Relaxed structures from a DFT study of F at the Σ3 (112)[1-10] symmetric tilt grain boundary in fcc Cu

They can include metastable forms and reference structures, such as a clean host or a free molecule. Learned potentials proposed many of the starting structures, and made any amorphous part.

A slab (232 Cu and 1 F atoms), relaxed in r2SCAN with the first 20 atoms held:
233
Lattice="5.0567 6.1932 0 -5.0567 6.1932 0 0 0 54.39" pbc="T T F"
Cu -2.526 3.67 26.237
Cu 0.003 3.67 26.237
Cu 2.531 3.67 26.237
Cu 0.003 9.863 26.237
Cu -3.79 5.796 26.675
Cu -1.262 5.796 26.675
Cu 1.267 5.796 26.675
Cu 3.795 5.796 26.675
Cu -1.262 1.969 27.656
Cu 1.267 1.969 27.656
Cu -1.262 8.162 27.656
Cu 1.267 8.162 27.656
Cu 0.003 0.103 28.703
Cu -1.262 4.193 28.675
Cu 1.267 4.193 28.675
Cu -2.526 6.297 28.703
Cu 0.003 6.297 28.703
Cu 2.531 6.297 28.703
Cu -1.262 10.386 28.675
Cu 1.267 10.386 28.675
Cu -1.269 3.776 6.466
Cu 1.259 3.776 6.466
Cu -1.269 9.97 6.466
Cu 1.259 9.97 6.466
Cu -2.533 5.803 7.094
Cu -0.005 5.803 7.094
Cu 2.523 5.803 7.094
Cu -0.005 11.996 7.094
Cu -1.27 1.654 7.749
Cu 1.258 1.653 7.749
Cu -1.27 7.847 7.749
Cu 1.258 7.847 7.749
Cu -2.534 3.705 8.549
Cu -0.006 3.705 8.549
Cu 2.523 3.705 8.549
Cu -0.006 9.899 8.549
Cu -3.798 5.806 9.262
Cu -1.27 5.806 9.262
Cu 1.259 5.806 9.262
Cu 3.787 5.806 9.262
Cu -0.005 1.669 9.981
Cu -2.533 7.862 9.981
Cu -0.005 7.862 9.981
Cu 2.524 7.862 9.981
Cu -1.268 3.738 10.719
Cu 1.26 3.739 10.719
Cu -1.268 9.932 10.719
Cu 1.261 9.932 10.719
Cu -2.531 5.803 11.45
Cu -0.003 5.803 11.45
Cu 2.526 5.803 11.45
Cu -0.003 11.996 11.45
Cu -1.266 1.672 12.175
Cu 1.262 1.672 12.175
Cu -1.266 7.866 12.175
Cu 1.262 7.866 12.175
Cu -2.531 3.736 12.909
Cu -0.002 3.736 12.909
Cu 2.526 3.736 12.909
Cu -0.003 9.929 12.909
Cu -3.794 5.801 13.641
Cu -1.266 5.801 13.641
Cu 1.262 5.801 13.641
Cu 3.791 5.801 13.641
Cu -0.001 1.67 14.368
Cu -2.529 7.863 14.368
Cu -0.001 7.863 14.368
Cu 2.528 7.863 14.368
Cu -1.264 3.733 15.099
Cu 1.264 3.733 15.099
Cu -1.264 9.926 15.099
Cu 1.264 9.926 15.099
Cu -2.528 5.796 15.83
Cu 0 5.796 15.83
Cu 2.529 5.796 15.83
Cu 0 11.989 15.83
Cu -1.264 1.666 16.557
Cu 1.265 1.666 16.557
Cu -1.264 7.859 16.557
Cu 1.265 7.86 16.557
Cu -2.528 3.729 17.293
Cu 0.001 3.729 17.293
Cu 2.529 3.729 17.293
Cu 0.001 9.922 17.293
Cu -3.791 5.79 18.02
Cu -1.263 5.79 18.02
Cu 1.266 5.79 18.02
Cu 3.794 5.79 18.02
Cu 0.002 1.662 18.743
Cu -2.526 7.855 18.743
Cu 0.002 7.855 18.743
Cu 2.531 7.855 18.743
Cu -1.262 3.725 19.493
Cu 1.267 3.725 19.493
Cu -1.262 9.918 19.493
Cu 1.267 9.918 19.493
Cu -2.526 5.785 20.209
Cu 0.003 5.785 20.209
Cu 2.531 5.785 20.209
Cu 0.003 11.979 20.209
Cu -1.261 1.658 20.927
Cu 1.267 1.658 20.927
Cu -1.261 7.851 20.927
Cu 1.267 7.851 20.927
Cu -2.525 3.719 21.7
Cu 0.003 3.719 21.7
Cu 2.532 3.719 21.701
Cu 0.003 9.912 21.701
Cu -3.789 5.776 22.39
Cu -1.26 5.776 22.39
Cu 1.268 5.776 22.39
Cu 3.796 5.776 22.39
Cu 0.004 1.654 23.104
Cu -2.524 7.847 23.103
Cu 0.004 7.847 23.103
Cu 2.533 7.847 23.103
Cu -1.26 3.712 23.93
Cu 1.268 3.712 23.93
Cu -1.26 9.906 23.93
Cu 1.268 9.906 23.93
Cu -2.524 5.764 24.555
Cu 0.004 5.764 24.555
Cu 2.532 5.764 24.555
Cu 0.004 11.957 24.555
Cu -1.258 1.649 25.265
Cu 1.27 1.649 25.266
Cu -1.258 7.842 25.265
Cu 1.27 7.842 25.265
Cu 0.005 2.358 29.822
Cu -2.524 8.551 29.822
Cu 0.005 8.551 29.822
Cu 2.533 8.551 29.822
Cu -3.787 6.59 30.741
Cu -1.258 6.59 30.741
Cu 1.269 6.59 30.741
Cu 3.798 6.59 30.741
Cu -2.521 4.506 31.056
Cu 0.007 4.505 31.056
Cu 2.535 4.505 31.056
Cu 0.007 10.699 31.056
Cu -1.257 2.526 32.012
Cu 1.271 2.526 32.013
Cu -1.257 8.719 32.012
Cu 1.271 8.72 32.012
Cu 0.006 0.462 32.821
Cu -2.522 6.655 32.821
Cu 0.006 6.655 32.822
Cu 2.535 6.655 32.822
Cu -1.258 4.591 33.373
Cu 1.27 4.591 33.374
Cu -1.258 10.784 33.373
Cu 1.27 10.784 33.374
Cu 0.005 2.548 34.202
Cu -2.522 8.741 34.202
Cu 0.006 8.741 34.202
Cu 2.534 8.741 34.202
Cu -3.787 6.667 34.956
Cu -1.259 6.667 34.957
Cu 1.27 6.667 34.956
Cu 3.798 6.667 34.957
Cu -2.524 4.604 35.616
Cu 0.004 4.604 35.616
Cu 2.533 4.604 35.616
Cu 0.004 10.797 35.616
Cu -1.26 2.546 36.391
Cu 1.269 2.546 36.388
Cu -1.259 8.739 36.392
Cu 1.269 8.739 36.391
Cu 0.004 0.476 37.126
Cu -2.525 6.669 37.126
Cu 0.003 6.669 37.126
Cu 2.532 6.669 37.126
Cu -1.261 4.607 37.828
Cu 1.267 4.606 37.827
Cu -1.262 10.8 37.829
Cu 1.267 10.8 37.828
Cu 0.005 2.543 38.577
Cu -2.526 8.736 38.577
Cu 0.004 8.737 38.58
Cu 2.531 8.737 38.581
Cu -3.79 6.67 39.312
Cu -1.262 6.671 39.31
Cu 1.267 6.671 39.309
Cu 3.796 6.672 39.31
Cu -2.527 4.607 40.027
Cu 0.002 4.607 40.027
Cu 2.529 4.607 40.026
Cu 0.001 10.8 40.027
Cu -1.261 2.545 40.766
Cu 1.265 2.545 40.768
Cu -1.265 8.738 40.766
Cu 1.265 8.737 40.774
Cu 0.001 0.479 41.499
Cu -2.527 6.672 41.499
Cu 0 6.671 41.495
Cu 2.53 6.671 41.495
Cu -1.263 4.608 42.222
Cu 1.265 4.608 42.224
Cu -1.265 10.801 42.222
Cu 1.265 10.8 42.221
Cu 0.004 2.545 42.963
Cu -2.531 8.738 42.963
Cu -0.009 8.736 42.962
Cu 2.538 8.736 42.962
Cu -3.793 6.674 43.686
Cu -1.269 6.674 43.687
Cu 1.264 6.676 43.679
Cu 3.796 6.674 43.687
Cu -2.53 4.605 44.409
Cu -0.003 4.601 44.412
Cu 2.528 4.601 44.412
Cu -0.001 10.798 44.409
Cu 1.262 8.749 45.129
Cu -1.248 2.545 45.17
Cu 1.262 2.54 45.175
Cu -1.284 8.738 45.17
Cu -0.002 6.643 45.838
Cu 2.527 6.643 45.838
Cu 0.006 0.449 45.871
Cu -2.538 6.642 45.871
Cu -1.276 4.584 46.634
Cu 1.262 4.6 46.612
Cu -1.256 10.777 46.633
Cu 1.262 10.782 46.649
Cu 0.013 8.729 47.303
Cu 2.512 8.729 47.303
Cu -0.051 2.562 47.36
Cu -2.481 8.754 47.358
Cu -1.216 6.661 47.923
Cu 1.263 6.702 47.929
Cu 3.742 6.66 47.922
Cu -3.793 6.581 47.985
F 1.26 2.173 48.94

A slab (231 Cu and 1 F atoms), relaxed in r2SCAN with the first 20 atoms held:
232
Lattice="5.0567 6.1932 0 -5.0567 6.1932 0 0 0 54.39" pbc="T T F"
Cu -2.526 3.67 26.237
Cu 0.003 3.67 26.237
Cu 2.531 3.67 26.237
Cu 0.003 9.863 26.237
Cu -3.79 5.796 26.675
Cu -1.262 5.796 26.675
Cu 1.267 5.796 26.675
Cu 3.795 5.796 26.675
Cu -1.262 1.969 27.656
Cu 1.267 1.969 27.656
Cu -1.262 8.162 27.656
Cu 1.267 8.162 27.656
Cu 0.003 0.103 28.703
Cu -1.262 4.193 28.675
Cu 1.267 4.193 28.675
Cu -2.526 6.297 28.703
Cu 0.003 6.297 28.703
Cu 2.531 6.297 28.703
Cu -1.262 10.386 28.675
Cu 1.267 10.386 28.675
Cu -1.284 3.767 6.466
Cu 1.244 3.767 6.466
Cu -1.284 9.96 6.466
Cu 1.244 9.96 6.466
Cu -2.548 5.793 7.094
Cu -0.02 5.793 7.094
Cu 2.508 5.793 7.094
Cu -0.02 11.987 7.094
Cu -1.285 1.644 7.75
Cu 1.244 1.644 7.75
Cu -1.285 7.837 7.75
Cu 1.244 7.837 7.75
Cu -2.549 3.695 8.549
Cu -0.02 3.695 8.549
Cu 2.508 3.695 8.549
Cu -0.02 9.889 8.549
Cu -3.813 5.796 9.262
Cu -1.284 5.796 9.262
Cu 1.244 5.796 9.262
Cu 3.772 5.796 9.262
Cu -0.019 1.659 9.98
Cu -2.548 7.852 9.98
Cu -0.019 7.852 9.98
Cu 2.509 7.852 9.98
Cu -1.282 3.728 10.719
Cu 1.246 3.728 10.719
Cu -1.282 9.921 10.719
Cu 1.246 9.921 10.719
Cu -2.545 5.793 11.449
Cu -0.017 5.793 11.449
Cu 2.512 5.793 11.449
Cu -0.017 11.986 11.449
Cu -1.28 1.662 12.174
Cu 1.248 1.662 12.174
Cu -1.28 7.856 12.174
Cu 1.248 7.856 12.174
Cu -2.544 3.726 12.908
Cu -0.016 3.726 12.908
Cu 2.512 3.726 12.908
Cu -0.016 9.919 12.908
Cu -3.808 5.791 13.641
Cu -1.279 5.791 13.641
Cu 1.249 5.791 13.641
Cu 3.778 5.791 13.641
Cu -0.014 1.661 14.367
Cu -2.542 7.854 14.367
Cu -0.014 7.854 14.367
Cu 2.515 7.854 14.367
Cu -1.277 3.724 15.098
Cu 1.252 3.724 15.098
Cu -1.276 9.917 15.098
Cu 1.252 9.917 15.098
Cu -2.54 5.787 15.83
Cu -0.011 5.787 15.83
Cu 2.517 5.787 15.83
Cu -0.011 11.98 15.83
Cu -1.275 1.658 16.556
Cu 1.254 1.658 16.556
Cu -1.275 7.851 16.556
Cu 1.254 7.851 16.556
Cu -2.538 3.721 17.293
Cu -0.01 3.721 17.293
Cu 2.518 3.721 17.293
Cu -0.01 9.914 17.293
Cu -3.801 5.783 18.02
Cu -1.273 5.783 18.02
Cu 1.256 5.783 18.02
Cu 3.784 5.783 18.02
Cu -0.007 1.655 18.743
Cu -2.535 7.848 18.743
Cu -0.007 7.848 18.743
Cu 2.521 7.848 18.743
Cu -1.27 3.718 19.492
Cu 1.258 3.718 19.492
Cu -1.27 9.912 19.492
Cu 1.258 9.911 19.492
Cu -2.534 5.779 20.208
Cu -0.006 5.78 20.208
Cu 2.523 5.78 20.208
Cu -0.006 11.973 20.208
Cu -1.269 1.653 20.927
Cu 1.26 1.653 20.927
Cu -1.269 7.846 20.927
Cu 1.26 7.846 20.926
Cu -2.532 3.714 21.699
Cu -0.004 3.714 21.7
Cu 2.525 3.714 21.7
Cu -0.004 9.908 21.7
Cu -3.795 5.772 22.39
Cu -1.266 5.772 22.39
Cu 1.262 5.772 22.39
Cu 3.79 5.772 22.39
Cu -0.001 1.65 23.103
Cu -2.53 7.843 23.103
Cu -0.001 7.843 23.103
Cu 2.527 7.844 23.103
Cu -1.264 3.71 23.929
Cu 1.264 3.71 23.929
Cu -1.264 9.903 23.929
Cu 1.264 9.903 23.929
Cu -2.528 5.762 24.555
Cu 0.001 5.762 24.555
Cu 2.529 5.762 24.555
Cu 0.001 11.955 24.555
Cu -1.263 1.648 25.265
Cu 1.266 1.648 25.266
Cu -1.263 7.841 25.266
Cu 1.265 7.841 25.265
Cu 0.003 2.363 29.82
Cu -2.525 8.556 29.82
Cu 0.004 8.556 29.821
Cu 2.532 8.556 29.82
Cu -3.79 6.604 30.742
Cu -1.261 6.604 30.742
Cu 1.268 6.604 30.742
Cu 3.796 6.604 30.742
Cu -2.524 4.52 31.046
Cu 0.005 4.519 31.045
Cu 2.533 4.52 31.046
Cu 0.004 10.713 31.045
Cu -1.261 2.549 32.008
Cu 1.268 2.549 32.009
Cu -1.26 8.742 32.008
Cu 1.268 8.742 32.009
Cu 0.002 0.492 32.821
Cu -2.526 6.685 32.82
Cu 0.002 6.685 32.82
Cu 2.531 6.685 32.821
Cu -1.263 4.622 33.362
Cu 1.265 4.622 33.363
Cu -1.263 10.815 33.364
Cu 1.265 10.815 33.362
Cu 0 2.583 34.197
Cu -2.528 8.776 34.197
Cu 0.001 8.777 34.197
Cu 2.53 8.777 34.198
Cu -3.792 6.705 34.953
Cu -1.264 6.705 34.953
Cu 1.263 6.705 34.952
Cu 3.792 6.705 34.953
Cu -2.53 4.644 35.606
Cu -0.003 4.644 35.609
Cu 2.526 4.644 35.608
Cu -0.002 10.837 35.608
Cu -1.266 2.589 36.387
Cu 1.26 2.589 36.385
Cu -1.267 8.782 36.383
Cu 1.262 8.781 36.383
Cu -0.004 0.52 37.12
Cu -2.533 6.715 37.12
Cu -0.003 6.714 37.12
Cu 2.524 6.714 37.12
Cu -3.796 4.653 37.82
Cu -1.271 4.654 37.821
Cu 1.259 4.653 37.821
Cu 3.788 4.653 37.82
Cu -0.005 2.592 38.576
Cu -2.534 8.786 38.569
Cu -0.005 8.785 38.568
Cu 2.522 8.786 38.572
Cu -3.798 6.721 39.302
Cu -1.27 6.72 39.301
Cu 1.257 6.721 39.304
Cu 3.785 6.722 39.3
Cu -2.537 4.659 40.022
Cu -0.011 4.659 40.019
Cu 2.519 4.659 40.018
Cu -0.006 10.852 40.015
Cu -1.275 2.598 40.763
Cu 1.259 2.596 40.761
Cu -1.273 8.79 40.753
Cu 1.254 8.79 40.76
Cu -0.01 0.532 41.486
Cu -2.535 6.723 41.489
Cu -0.011 6.725 41.493
Cu 2.52 6.726 41.488
Cu -3.803 4.663 42.217
Cu -1.275 4.664 42.225
Cu 1.251 4.663 42.212
Cu 3.784 4.663 42.203
Cu -0.009 2.602 42.945
Cu -0.014 8.794 42.949
Cu -2.527 8.791 42.95
Cu 2.508 8.796 42.955
Cu -3.799 6.729 43.669
Cu -1.275 6.734 43.688
Cu 1.252 6.733 43.674
Cu 3.778 6.728 43.678
Cu -2.548 4.667 44.414
Cu -0.009 4.67 44.414
Cu 2.522 4.658 44.387
Cu -0.021 10.852 44.397
Cu -1.28 2.6 45.114
Cu 1.257 2.603 45.114
Cu -1.265 8.79 45.168
Cu 1.228 8.788 45.158
Cu -0.001 0.505 45.821
Cu -2.508 6.705 45.884
Cu -0.028 6.705 45.878
Cu 2.498 6.688 45.852
Cu 3.777 4.645 46.628
Cu -1.278 4.664 46.608
Cu 1.251 4.663 46.616
Cu 1.247 10.842 46.615
Cu -0.011 2.62 47.282
Cu -2.581 8.797 47.255
Cu 2.548 8.811 47.254
Cu -0.058 8.802 47.359
Cu -3.85 6.764 47.896
Cu 3.799 6.771 47.902
Cu 1.319 6.729 47.973
F 0.167 7.817 49.045

A slab (231 Cu and 1 F atoms), relaxed in r2SCAN with the first 20 atoms held:
232
Lattice="5.0567 6.1932 0 -5.0567 6.1932 0 0 0 54.39" pbc="T T F"
Cu -2.526 3.67 26.237
Cu 0.003 3.67 26.237
Cu 2.531 3.67 26.237
Cu 0.003 9.863 26.237
Cu -3.79 5.796 26.675
Cu -1.262 5.796 26.675
Cu 1.267 5.796 26.675
Cu 3.795 5.796 26.675
Cu -1.262 1.969 27.656
Cu 1.267 1.969 27.656
Cu -1.262 8.162 27.656
Cu 1.267 8.162 27.656
Cu 0.003 0.103 28.703
Cu -1.262 4.193 28.675
Cu 1.267 4.193 28.675
Cu -2.526 6.297 28.703
Cu 0.003 6.297 28.703
Cu 2.531 6.297 28.703
Cu -1.262 10.386 28.675
Cu 1.267 10.386 28.675
F 0.024 8.499 6.029
Cu 1.245 9.965 6.432
Cu 1.205 3.732 6.5
Cu -1.295 3.756 6.485
Cu 2.53 5.745 7.146
Cu -2.57 5.763 7.105
Cu -0.011 5.754 7.116
Cu -0.014 11.986 7.161
Cu -1.289 7.861 7.683
Cu -1.272 1.634 7.769
Cu 1.256 1.639 7.779
Cu 1.278 7.806 7.786
Cu 2.546 3.697 8.525
Cu -2.569 3.696 8.551
Cu -0.013 3.684 8.568
Cu -0.034 9.928 8.574
Cu -3.806 5.793 9.287
Cu -1.275 5.816 9.252
Cu 1.246 5.788 9.275
Cu 3.773 5.789 9.277
Cu -0.015 1.659 10.006
Cu -2.528 7.861 9.95
Cu -0.015 7.869 9.957
Cu 2.511 7.857 9.989
Cu -1.279 3.741 10.713
Cu 1.255 3.732 10.727
Cu -1.283 9.922 10.731
Cu 1.253 9.923 10.739
Cu -2.538 5.801 11.447
Cu -0.011 5.801 11.45
Cu 2.518 5.798 11.458
Cu -0.016 11.989 11.462
Cu -1.279 1.672 12.183
Cu 1.264 1.669 12.172
Cu -1.273 7.859 12.166
Cu 1.248 7.858 12.18
Cu -2.537 3.731 12.914
Cu -0.012 3.731 12.911
Cu 2.518 3.73 12.918
Cu -0.012 9.924 12.917
Cu -3.802 5.797 13.642
Cu -1.276 5.795 13.639
Cu 1.255 5.794 13.644
Cu 3.782 5.797 13.65
Cu -0.006 1.665 14.367
Cu -2.535 7.858 14.371
Cu -0.012 7.859 14.371
Cu 2.518 7.859 14.374
Cu -1.272 3.729 15.104
Cu 1.255 3.728 15.103
Cu -1.272 9.922 15.106
Cu 1.257 9.922 15.102
Cu -2.536 5.791 15.832
Cu -0.007 5.791 15.828
Cu 2.521 5.791 15.835
Cu -0.006 11.984 15.834
Cu -1.269 1.661 16.558
Cu 1.258 1.661 16.559
Cu -1.271 7.855 16.562
Cu 1.257 7.855 16.559
Cu -2.535 3.724 17.297
Cu -0.006 3.724 17.297
Cu 2.522 3.724 17.297
Cu -0.005 9.917 17.297
Cu -3.797 5.786 18.023
Cu -1.268 5.786 18.02
Cu 1.258 5.786 18.022
Cu 3.787 5.786 18.024
Cu -0.004 1.657 18.744
Cu -2.533 7.851 18.747
Cu -0.003 7.851 18.748
Cu 2.524 7.851 18.744
Cu -1.267 3.721 19.495
Cu 1.261 3.72 19.495
Cu -1.267 9.913 19.494
Cu 1.261 9.914 19.495
Cu -2.53 5.781 20.21
Cu -0.003 5.782 20.211
Cu 2.526 5.781 20.21
Cu -0.003 11.975 20.211
Cu -1.266 1.654 20.927
Cu 1.262 1.655 20.93
Cu -1.266 7.847 20.93
Cu 1.263 7.848 20.93
Cu -2.53 3.716 21.702
Cu -0.001 3.716 21.701
Cu 2.527 3.716 21.702
Cu -0.002 9.909 21.702
Cu -3.792 5.773 22.391
Cu -1.265 5.773 22.392
Cu 1.264 5.773 22.392
Cu 3.792 5.773 22.392
Cu 0 1.651 23.104
Cu -2.528 7.844 23.104
Cu 0.001 7.844 23.104
Cu 2.53 7.845 23.105
Cu -1.263 3.711 23.931
Cu 1.265 3.71 23.931
Cu -1.263 9.904 23.931
Cu 1.266 9.904 23.931
Cu -2.526 5.762 24.556
Cu 0.002 5.762 24.556
Cu 2.53 5.762 24.556
Cu 0.002 11.955 24.555
Cu -1.261 1.648 25.267
Cu 1.267 1.647 25.265
Cu -1.261 7.841 25.266
Cu 1.267 7.841 25.266
Cu 0.004 2.363 29.82
Cu -2.525 8.556 29.82
Cu 0.004 8.556 29.82
Cu 2.532 8.556 29.82
Cu -3.789 6.604 30.742
Cu -1.261 6.604 30.742
Cu 1.268 6.604 30.742
Cu 3.796 6.604 30.742
Cu -2.524 4.519 31.044
Cu 0.005 4.519 31.044
Cu 2.533 4.52 31.045
Cu 0.005 10.713 31.044
Cu -1.26 2.549 32.007
Cu 1.269 2.549 32.007
Cu -1.26 8.742 32.007
Cu 1.269 8.742 32.007
Cu 0.003 0.492 32.821
Cu -2.525 6.685 32.82
Cu 0.004 6.685 32.82
Cu 2.532 6.685 32.821
Cu -1.262 4.622 33.362
Cu 1.266 4.622 33.362
Cu -1.262 10.815 33.362
Cu 1.266 10.815 33.362
Cu 0.002 2.584 34.196
Cu -2.526 8.777 34.196
Cu 0.002 8.777 34.196
Cu 2.53 8.777 34.196
Cu -3.792 6.705 34.952
Cu -1.263 6.705 34.952
Cu 1.265 6.705 34.952
Cu 3.794 6.705 34.952
Cu -2.529 4.644 35.606
Cu 0 4.644 35.606
Cu 2.528 4.644 35.606
Cu 0 10.838 35.606
Cu -1.265 2.589 36.382
Cu 1.263 2.589 36.382
Cu -1.265 8.782 36.382
Cu 1.263 8.782 36.382
Cu -0.002 0.521 37.119
Cu -2.531 6.714 37.119
Cu -0.002 6.714 37.119
Cu 2.526 6.714 37.119
Cu -3.796 4.653 37.819
Cu -1.268 4.653 37.819
Cu 1.261 4.653 37.819
Cu 3.789 4.653 37.819
Cu -0.003 2.592 38.568
Cu -2.532 8.785 38.568
Cu -0.003 8.785 38.568
Cu 2.525 8.785 38.568
Cu -3.797 6.72 39.301
Cu -1.269 6.72 39.301
Cu 1.26 6.72 39.301
Cu 3.788 6.72 39.301
Cu -2.534 4.658 40.019
Cu -0.006 4.658 40.019
Cu 2.523 4.658 40.019
Cu -0.006 10.851 40.019
Cu -1.271 2.597 40.755
Cu 1.258 2.597 40.755
Cu -1.271 8.79 40.755
Cu 1.258 8.79 40.755
Cu -0.008 0.53 41.486
Cu -2.536 6.724 41.486
Cu -0.008 6.724 41.486
Cu 2.521 6.724 41.486
Cu -3.8 4.661 42.216
Cu -1.272 4.661 42.216
Cu 1.256 4.661 42.216
Cu 3.785 4.661 42.216
Cu -0.008 2.599 42.944
Cu -2.537 8.792 42.944
Cu -0.008 8.792 42.944
Cu 2.52 8.792 42.944
Cu -3.802 6.727 43.674
Cu -1.274 6.728 43.674
Cu 1.255 6.728 43.674
Cu 3.783 6.728 43.674
Cu -2.539 4.659 44.412
Cu -0.011 4.659 44.412
Cu 2.518 4.659 44.412
Cu -0.011 10.852 44.412
Cu -1.276 2.602 45.13
Cu 1.253 2.602 45.13
Cu -1.276 8.796 45.13
Cu 1.253 8.796 45.13
Cu -0.012 0.502 45.844
Cu -2.54 6.695 45.844
Cu -0.012 6.695 45.844
Cu 2.517 6.695 45.844
Cu -1.276 4.644 46.643
Cu 1.252 4.644 46.643
Cu 3.781 4.644 46.643
Cu 1.252 10.837 46.643
Cu -0.011 2.601 47.298
Cu -2.54 8.794 47.298
Cu -0.011 8.794 47.298
Cu 2.517 8.794 47.298
Cu -3.804 6.768 47.927
Cu -1.275 6.768 47.927
Cu 1.253 6.768 47.927
Cu 3.781 6.768 47.927
